Relaxed point defects in Ir2BeGa (Fm-3m)

Each is one defect in a periodic cell, named by the atoms that it adds and removes. Nearby atoms may have rearranged, and its site needn't be the most stable one. Unless it was free, the lattice is the bulk crystal's, which may come from another functional.

One interstitial F atom (Be16FGa16Ir32), relaxed in r2SCAN with the lattice free:
65
Lattice="-5.8603 5.8603 5.878 -5.8603 -5.8603 5.878 5.8603 -5.8603 5.878" pbc="T T T"
Be -0.004 0 0.791
Ga -0.004 0 3.022
Ir -1.477 -1.473 4.409
Ir 1.469 -1.473 4.409
Ir -1.477 1.473 4.409
Be -2.926 -2.923 5.862
Ga -0.004 -2.941 5.864
Be 2.919 -2.923 5.862
Ga -2.944 0 5.864
Be -0.004 0 5.873
Be -2.926 2.922 5.862
Ir -1.473 -4.406 7.319
Ir 1.465 -4.406 7.319
Ir -4.409 -1.469 7.319
Ir -1.475 -1.472 7.302
Ir 1.468 -1.472 7.302
Ir -4.409 1.468 7.319
Ir -1.475 1.471 7.302
Ir -4.359 -4.355 7.366
Ir 4.351 -4.355 7.366
Ir -4.359 4.354 7.366
Be -0.004 -2.965 8.746
Be -2.969 0 8.746
Ga -0.004 0 8.739
Be -2.909 -5.861 8.813
Ga -0.004 -5.861 8.787
Be 2.902 -5.861 8.813
Be -5.864 -2.906 8.813
Ga -2.945 -2.941 8.789
Ga 2.937 -2.941 8.789
Ga -5.864 0 8.787
Be -5.864 2.905 8.813
Ga -2.945 2.94 8.789
Ir -1.561 -1.558 10.165
Ir 1.554 -1.558 10.165
Ir -1.561 1.557 10.165
Ir -1.463 -7.306 10.269
Ir 1.455 -7.306 10.269
Ir -4.391 -4.388 10.287
Ir -1.463 -4.415 10.269
Ir 1.455 -4.415 10.269
Ir -7.31 -1.459 10.269
Ir -4.418 -1.459 10.269
Ir -7.31 1.459 10.269
Ir -4.418 1.459 10.269
F -0.004 0 11.128
Ga -0.004 -8.834 11.712
Ga -2.923 -5.861 11.742
Be -0.004 -5.861 11.719
Ga -5.864 -2.92 11.742
Be -2.942 -2.938 11.74
Ga -0.004 -2.887 11.712
Ga -8.838 0 11.712
Be -5.864 0 11.719
Ga -2.89 0 11.712
Ir -1.458 -7.329 13.197
Ir -4.393 -4.389 13.18
Ir -1.458 -4.392 13.197
Ir -7.333 -1.455 13.197
Ir -4.395 -1.455 13.197
Ir -1.509 -1.506 13.244
Be -2.899 -5.861 14.624
Be -5.864 -2.896 14.624
Ga -2.923 -2.92 14.667
Ir -4.306 -4.303 16.043
